Relaxed point defects in La4O4SeS2 (Amm2)

Each is one defect in a periodic cell, named by the atoms that it adds and removes. Nearby atoms may have rearranged, and its site needn't be the most stable one. Unless it was free, the lattice is the bulk crystal's, which may come from another functional.

Mn in place of one La atom (La19MnO20S10Se5, charge +4, atomic moments summing to 2.3 μB), loosely relaxed in r2SCAN:
55
Lattice="-8.5313 -2.0338 6.513 -8.5313 -2.0338 -6.513 8.5313 -8.1352 0" pbc="T T T"
La -4.28 -6.145 -6.463
Mn -8.515 -2.049 -5.41
O -1.899 -10.192 -5.291
O 0.006 -8.306 -5.31
O -6.607 -2.054 -5.3
O -4.313 -4.099 -5.156
O -4.222 -8.182 -5.132
La -2.093 -8.108 -4.06
La -6.426 -4.16 -4.083
Se -8.46 -2.069 -2.613
Se -8.67 -6.264 -2.462
Se 0.005 -5.985 -2.474
S -5.056 -2.061 -2.109
S -5.319 -10.212 -2.017
S -3.19 -10.222 -2.021
S -5.395 -6.16 -1.991
S -3.248 -6.096 -2.023
S -2.93 -2.056 -1.94
La -8.536 -8.179 0.047
La -4.274 -8.169 0.016
La 0.014 -8.157 -0.047
La -8.55 -4.127 -0.046
La -4.244 -4.099 0.034
La 0.009 -4.113 0.033
La 4.395 -8.15 0.071
La -12.918 -4.103 0.075
O 2.151 -8.171 1.027
O -10.639 -8.165 1.081
O -6.437 -8.171 1.081
O -2.103 -8.176 1.057
O -10.676 -4.11 1.059
O -6.424 -4.084 1.077
O -2.08 -4.102 1.077
O 2.094 -4.117 1.106
O 0.013 -1.912 1.133
O 0.009 -6.15 1.157
O -8.539 -6.097 1.187
O -8.53 -2.08 1.159
O -4.305 -10.214 1.348
O -4.267 -6.137 1.328
O -4.209 -2.036 1.345
La -2.136 -10.199 2.283
La -10.664 -6.15 2.324
La -6.415 -6.145 2.32
La -2.122 -6.13 2.323
La 2.124 -6.138 2.334
La -6.383 -2.047 2.284
La -6.417 -10.134 2.442
La -2.092 -2.118 2.426
Se 0.024 -8.324 4.145
S -3.546 -4.122 4.397
S -3.137 -8.184 4.513
S -5.27 -8.11 4.483
S -5.674 -4.1 4.592
Se -8.529 -2.249 5.116

Mn in place of one La atom (La19MnO20S10Se5, charge +2, atomic moments summing to 3.8 μB), loosely relaxed in r2SCAN:
55
Lattice="-8.5313 -2.0338 6.513 -8.5313 -2.0338 -6.513 8.5313 -8.1352 0" pbc="T T T"
La -4.283 -6.151 -6.451
Mn -8.522 -2.062 -5.605
O -1.926 -10.199 -5.313
O -6.582 -2.069 -5.331
O -4.212 -8.193 -5.126
O -4.311 -4.1 -5.134
La -2.057 -8.15 -4.071
La -6.472 -4.131 -4.081
Se -8.622 -6.239 -2.476
Se -0.049 -5.967 -2.459
Se -8.439 -2.055 -2.444
S -5.158 -2.103 -2.057
S -5.257 -10.195 -2.037
S -3.126 -10.225 -1.968
S -5.411 -6.155 -1.969
S -3.263 -6.116 -2.011
S 3.148 -6.133 -1.976
S -3.019 -2.071 -1.959
La -8.535 -8.197 0.035
La -4.275 -8.185 0.049
La 0.021 -8.17 -0.033
La -8.546 -4.104 -0.027
La 0 -4.103 0.035
La 4.391 -8.17 0.067
La -12.896 -4.104 0.08
La -4.263 -4.095 0.079
O 2.165 -8.162 1.028
O -10.641 -8.181 1.079
O -6.44 -8.186 1.095
O -2.115 -8.165 1.051
O 0.012 -6.119 1.135
O -10.662 -4.115 1.103
O -6.436 -4.094 1.132
O -2.09 -4.097 1.082
O 2.094 -4.105 1.102
O 0.006 -1.945 1.129
O -8.529 -10.325 1.171
O -8.539 -6.112 1.194
O -8.531 -2.074 1.168
O -4.319 -10.23 1.377
O -4.282 -6.143 1.366
O -4.2 -2.043 1.381
La -2.107 -10.184 2.335
La -10.663 -6.171 2.33
La -6.434 -6.18 2.343
La 2.12 -6.144 2.346
La -6.415 -2.023 2.342
La -6.463 -10.188 2.437
La -2.1 -6.133 2.35
La -2.053 -2.092 2.434
Se 0.005 -8.116 3.986
S -3.249 -8.154 4.474
S -3.348 -4.147 4.467
S -5.493 -4.102 4.557
Se -8.526 -2.222 4.729

Mn in place of one La atom (La19MnO20S10Se5, atomic moments summing to 3.8 μB), loosely relaxed in r2SCAN:
55
Lattice="-8.5313 -2.0338 6.513 -8.5313 -2.0338 -6.513 8.5313 -8.1352 0" pbc="T T T"
La -4.268 -6.104 -6.407
Mn -8.532 -2.035 -5.473
O -1.934 -10.17 -5.32
O -6.598 -2.034 -5.318
O -4.241 -8.154 -5.095
O -4.292 -4.05 -5.096
La -2.082 -8.092 -4.055
La -6.451 -4.111 -4.053
Se 0 -10.167 -2.495
Se -8.526 -6.112 -2.494
Se -0.009 -6.096 -2.492
S -5.364 -10.157 -1.979
S -3.215 -10.177 -1.963
S -5.341 -6.124 -1.968
S -3.191 -6.083 -1.967
S -5.316 -2.025 -1.963
S -3.167 -2.046 -1.983
La -8.527 -8.248 -0.054
La -0.003 -3.961 -0.055
La 0.008 -8.117 -0.027
La -8.539 -4.088 -0.029
La -4.27 -8.143 0.124
La 4.338 -8.139 0.126
La -12.87 -4.064 0.124
La -4.263 -4.062 0.122
O 2.132 -8.134 1.05
O -10.62 -8.168 1.085
O -6.452 -8.177 1.098
O -2.103 -8.146 1.081
O -8.535 -6.158 1.057
O 0.003 -6.045 1.059
O -10.664 -4.072 1.051
O -6.43 -4.058 1.087
O -2.08 -4.028 1.099
O 2.087 -4.037 1.091
O -8.531 -2.034 1.113
O -8.535 -10.309 1.196
O 0.003 -1.896 1.198
O -4.29 -10.198 1.441
O -4.268 -6.101 1.411
O -4.242 -2.007 1.44
La -2.012 -10.184 2.414
La -10.549 -6.087 2.369
La -6.517 -6.095 2.376
La -2.017 -6.113 2.375
La 2.017 -6.123 2.368
La -6.52 -2.016 2.416
La -6.455 -10.128 2.465
La -2.076 -2.074 2.467
Se 0.001 -8.093 3.943
Se -8.535 -4.108 3.94
S -3.18 -8.125 4.523
S -5.351 -4.081 4.522
S -5.33 -8.123 4.553
S -3.201 -4.083 4.551

Mn in place of one La atom (La19MnO20S10Se5, charge -2, atomic moments summing to 3.8 μB), relaxed in r2SCAN:
55
Lattice="-8.5313 -2.0338 6.513 -8.5313 -2.0338 -6.513 8.5313 -8.1352 0" pbc="T T T"
La -4.267 -6.063 -6.431
Mn -0.038 -10.171 -5.476
O -0.012 -8.28 -5.304
O -8.542 -3.925 -5.292
O -4.269 -8.118 -5.168
O -6.617 -2.037 -5.245
O -4.286 -4.02 -5.074
La -2.154 -8.115 -4.112
La -6.459 -4.077 -4.014
Se -0.51 -10.18 -2.514
Se -8.402 -6.103 -2.499
Se -0.01 -6.092 -2.515
S -3.429 -10.186 -2.063
S -5.289 -6.145 -2.006
S -3.136 -6.132 -1.983
S -5.609 -10.161 -1.881
S -11.529 -6.112 -1.89
S -2.771 -2.217 -1.88
S -6.068 -1.901 -1.505
La 0.108 -8.186 -0.073
La -8.436 -4.039 -0.065
La -0.049 -3.915 -0.086
La -8.515 -8.229 -0.018
La 4.321 -8.223 -0.015
La -4.247 -3.982 -0.03
La -4.249 -8.19 0.12
La -12.841 -4.066 0.129
O -2.077 -8.203 1.047
O 0.018 -6.055 1.005
O -6.431 -8.209 1.121
O -10.622 -8.145 1.081
O 2.16 -8.097 1.134
O 6.57 -8.141 1.081
O -8.489 -6.12 1.053
O -10.62 -4.051 1.069
O -6.359 -4.086 1.064
O -2.09 -4.047 1.105
O 2.084 -3.975 1.073
O -8.499 -2.047 1.165
O -4.224 -6.147 1.348
O -4.225 -2.006 1.406
O -4.285 -10.239 1.485
La -6.425 -6.085 2.348
La -2.015 -6.134 2.307
La 2.018 -6.095 2.331
La -10.502 -6.043 2.4
La -6.448 -2.023 2.408
La -6.472 -10.168 2.532
La -1.972 -10.224 2.472
La -2.124 -2.084 2.456
Se -0.128 -8.055 3.961
Se -8.107 -4.084 3.975
S -5.372 -8.095 4.549
S -3.213 -8.105 4.484
S -5.218 -4.065 4.451

Mn in place of one La atom (La19MnO20S10Se5, charge -4, atomic moments summing to 3.9 μB), relaxed in r2SCAN:
55
Lattice="-8.5313 -2.0338 6.513 -8.5313 -2.0338 -6.513 8.5313 -8.1352 0" pbc="T T T"
O -4.194 -4.092 -5.171
O -4.23 -8.153 -5.126
La -2.071 -8.147 -4.188
La -6.439 -4.018 -4.095
Se -0.15 -6.077 -2.573
Se -0.359 -10.099 -2.513
Se -8.228 -6.144 -2.446
S -3.211 -10.132 -2.054
S -3.043 -2.021 -2.088
S -11.56 -6.121 -1.991
S -5.291 -6.112 -1.956
S -3.103 -6.086 -1.992
S -5.394 -10.174 -1.944
S 2.909 -6.184 -1.853
S -5.952 -2.181 -1.466
La -8.525 -8.107 -0.052
La -8.392 -4.027 -0.05
La 0.174 -8.15 -0.037
La 4.234 -8.193 -0.005
La -12.785 -4.131 0.028
La 0.197 -3.996 -0.019
La -4.215 -8.141 0.089
La -4.228 -4.04 0.102
O 6.408 -8.149 0.943
O -8.582 -10.201 0.98
O -10.624 -8.111 1.042
O -10.577 -4.031 1.033
O -6.423 -8.16 1.073
O -2.007 -8.122 1.061
O 0.108 -6.109 1.128
O -2.042 -4.109 1.065
O 2.243 -4.091 1.149
O 2.173 -8.155 1.2
O -8.471 -6.063 1.151
O -8.444 -2.055 1.194
O -6.364 -4.134 1.256
O 0.09 -2.199 1.334
O -4.205 -10.102 1.378
O -4.208 -6.152 1.449
O -14.664 -4.047 1.357
O -4.215 -2.068 1.444
La -6.52 -10.232 2.348
La -2.04 -10.136 2.349
La -10.585 -6.097 2.329
La -1.955 -6.058 2.402
La 2.168 -6.084 2.414
La -1.949 -2.032 2.353
La -6.415 -6.173 2.463
La -6.373 -2.078 2.464
Se 0.2 -8.188 4.013
Se -9.193 -3.916 4.412
S -2.724 -8.288 4.812
S -6.355 -4.23 4.758
Mn -0.849 -9.446 6.062
La -4.254 -6.084 6.464

Mn in place of one La atom (La19MnO20S10Se5, charge -3, atomic moments summing to 4.7 μB), relaxed in r2SCAN:
55
Lattice="-8.5313 -2.0338 6.513 -8.5313 -2.0338 -6.513 8.5313 -8.1352 0" pbc="T T T"
La -4.219 -6.095 -6.459
Mn -8.49 -2.029 -5.988
O -4.255 -8.115 -5.162
O -4.212 -4.065 -5.144
La -2.074 -8.138 -4.186
La -6.389 -4.049 -4.084
Se -8.438 -6.091 -2.487
Se -0.107 -6.128 -2.479
Se -0.765 -10.185 -2.214
S -3.144 -10.17 -2.111
S -11.556 -6.094 -1.982
S -5.327 -6.094 -1.992
S -3.167 -6.118 -2.036
S -3.088 -2.118 -2.049
S 3.017 -6.089 -1.882
S -5.872 -10.064 -1.697
S -6.403 -2.005 -1.593
La -8.406 -8.252 -0.014
La 0.133 -8.169 0.002
La 4.306 -8.195 -0.002
La -8.391 -4.046 0.008
La -4.26 -3.998 -0.012
La 0.062 -3.974 -0.032
La -4.232 -8.191 0.054
La -12.813 -4.023 0.07
O -10.571 -8.156 1.03
O -2.056 -8.169 1.02
O -2.065 -4.047 1.03
O 6.444 -8.142 1.056
O -8.442 -6.132 1.107
O 0.071 -6.079 1.116
O -10.583 -4.058 1.053
O -6.33 -4.078 1.15
O 2.154 -4.02 1.101
O -8.455 -10.262 1.241
O -6.357 -8.163 1.185
O 2.183 -8.12 1.223
O 0.064 -1.947 1.207
O -4.213 -6.107 1.333
O -14.897 -4.073 1.258
O -8.454 -2.034 1.254
O -4.223 -10.185 1.424
O -4.243 -2.036 1.371
La -2.033 -6.129 2.312
La -2.054 -2.041 2.337
La -10.513 -6.059 2.377
La -6.399 -6.102 2.406
La 2.099 -6.102 2.417
La -6.404 -10.183 2.473
La -2.009 -10.227 2.468
La -6.419 -2.009 2.501
Se -8.218 -4.082 4.038
Se -0.444 -8.141 4.115
S -3.231 -8.112 4.436
S -5.208 -4.071 4.482

Mn in place of one La atom (La19MnO20S10Se5, charge -1, atomic moments summing to 4.7 μB), loosely relaxed in r2SCAN:
55
Lattice="-8.5313 -2.0338 6.513 -8.5313 -2.0338 -6.513 8.5313 -8.1352 0" pbc="T T T"
La -4.267 -6.102 -6.4
Mn -8.531 -2.034 -5.961
O -4.27 -8.13 -5.088
O -4.263 -4.076 -5.086
La -2.044 -8.15 -4.101
La -6.489 -4.057 -4.099
Se -8.523 -6.115 -2.48
Se -0.01 -6.086 -2.481
Se -8.532 -2.035 -2.463
S -5.345 -10.154 -1.969
S -3.191 -10.164 -1.954
S -5.342 -6.107 -1.971
S -3.189 -6.1 -1.971
S -3.187 -2.052 -1.971
S -5.341 -2.042 -1.957
La -8.53 -8.231 -0.03
La 0.011 -8.127 -0.024
La -8.542 -4.078 -0.024
La -0.003 -3.975 -0.03
La -4.26 -8.143 0.134
La 4.309 -8.142 0.13
La -12.842 -4.065 0.133
La -4.273 -4.062 0.132
O -10.629 -8.159 1.101
O -6.433 -8.161 1.107
O -2.089 -8.131 1.105
O 2.108 -8.133 1.095
O -8.534 -6.134 1.105
O 0 -6.069 1.105
O -10.64 -4.072 1.095
O -6.443 -4.073 1.105
O -2.099 -4.044 1.107
O 2.097 -4.047 1.101
O -8.532 -2.034 1.137
O -8.532 -10.23 1.164
O 6.429 -8.137 1.162
O -14.961 -4.068 1.167
O 0 -1.974 1.163
O -4.258 -10.167 1.449
O -4.265 -6.102 1.43
O -4.274 -2.038 1.448
La -6.489 -10.184 2.42
La -2.017 -10.177 2.437
La -10.56 -6.101 2.39
La -6.509 -6.109 2.397
La -2.02 -6.095 2.402
La 2.026 -6.104 2.389
La -6.515 -2.026 2.435
La -2.044 -2.019 2.418
Se 0.003 -8.136 4.02
Se -8.534 -4.068 4.02
S -5.345 -8.13 4.537
S -3.191 -8.125 4.53
S -5.341 -4.08 4.529
S -3.187 -4.074 4.536

Mn in place of one La atom (La19MnO20S10Se5, charge +1, atomic moments summing to 4.4 μB), loosely relaxed in r2SCAN:
55
Lattice="-8.5313 -2.0338 6.513 -8.5313 -2.0338 -6.513 8.5313 -8.1352 0" pbc="T T T"
La -4.259 -6.033 -6.394
O -4.255 -8.122 -5.13
O -4.261 -3.923 -4.976
La -2.042 -8.157 -4.159
La -6.524 -4.102 -4.035
Se -8.549 -6.117 -2.483
Se -0.001 -6.101 -2.488
Se -8.54 -2.039 -2.485
S -5.318 -10.255 -1.988
S -3.237 -10.213 -2.017
S -5.341 -6.183 -1.969
S -3.197 -6.178 -1.974
S -11.746 -6.019 -1.988
S -5.34 -2.032 -1.979
S -3.192 -2.039 -1.98
La -8.528 -8.137 -0.04
La -0.023 -8.145 -0.032
La -16.936 -4.068 -0.015
La -8.651 -4.072 -0.017
La 0.026 -4.062 -0.035
La -4.27 -8.208 0.118
La 4.282 -8.127 0.082
La -4.279 -4.083 0.084
O 6.486 -8.134 1.027
O -6.482 -4.073 1.032
O -8.487 -10.184 1.124
O -6.42 -8.15 1.106
O -2.13 -8.158 1.111
O -10.637 -8.122 1.103
O 2.092 -8.147 1.062
O -8.571 -6.089 1.124
O 0.003 -6.102 1.119
O -2.088 -4.06 1.062
O 2.132 -4.048 1.113
O -8.582 -2.057 1.125
O 0.055 -2.013 1.126
O -14.722 -4.07 1.207
Mn -12.794 -4.07 1.174
O -10.866 -4.07 1.204
O -4.273 -6.119 1.387
O -4.265 -2.037 1.387
O -4.266 -10.317 1.533
La -6.488 -2.047 2.349
La -2.041 -2.023 2.349
La -6.486 -6.083 2.357
La -2.049 -6.088 2.367
La 2.055 -6.121 2.367
La -6.523 -10.137 2.468
La -2.006 -10.137 2.474
La -10.535 -6.135 2.468
Se 0.016 -8.133 4.031
Se -8.524 -4.057 4.028
S -5.331 -8.07 4.538
S -3.186 -8.053 4.543
S -5.294 -4.025 4.498

Mn in place of one La atom (La19MnO20S10Se5, charge +3, atomic moments summing to 3 μB), loosely relaxed in r2SCAN:
55
Lattice="-8.5313 -2.0338 6.513 -8.5313 -2.0338 -6.513 8.5313 -8.1352 0" pbc="T T T"
Mn -8.52 -2.044 -5.528
O -1.899 -10.189 -5.317
O -6.609 -2.057 -5.336
O -4.219 -8.193 -5.131
O -4.312 -4.1 -5.148
La -2.079 -8.122 -4.072
La -6.45 -4.149 -4.096
Se -8.457 -2.058 -2.583
Se -8.626 -6.224 -2.484
Se -0.045 -5.979 -2.471
S -5.15 -2.093 -2.083
S -5.258 -10.199 -2.033
S -3.131 -10.23 -1.99
S -5.413 -6.152 -1.975
S -3.266 -6.107 -2.019
S 3.147 -6.136 -1.978
S -3.022 -2.068 -1.951
La -8.535 -8.179 0.016
La -4.267 -8.175 0.035
La 0.018 -8.174 -0.026
La -8.544 -4.116 -0.033
La 0.002 -4.12 0.028
La 4.25 -4.119 0.043
La 4.382 -8.165 0.062
La -12.893 -4.106 0.071
La -4.261 -4.097 0.066
O 2.156 -8.177 1.039
O -10.636 -8.169 1.073
O -6.441 -8.175 1.087
O -2.108 -8.179 1.065
O -10.66 -4.11 1.091
O -6.435 -4.088 1.123
O -2.083 -4.106 1.077
O 2.091 -4.119 1.1
O 0.009 -1.908 1.091
O -8.527 -10.336 1.162
O -8.537 -6.104 1.183
O 0.013 -6.146 1.152
O -8.53 -2.083 1.188
O -4.304 -10.223 1.367
O -4.274 -6.142 1.359
O -4.209 -2.038 1.379
La -2.126 -10.19 2.335
La -10.668 -6.16 2.332
La -6.423 -6.165 2.344
La -6.393 -2.03 2.344
La -6.436 -10.158 2.431
La 2.124 -6.15 2.356
La -2.108 -6.138 2.359
La -2.067 -2.109 2.422
Se 0.007 -8.202 4.044
S -3.25 -8.164 4.471
S -3.366 -4.135 4.452
S -5.509 -4.101 4.562
Se -8.524 -2.202 4.998
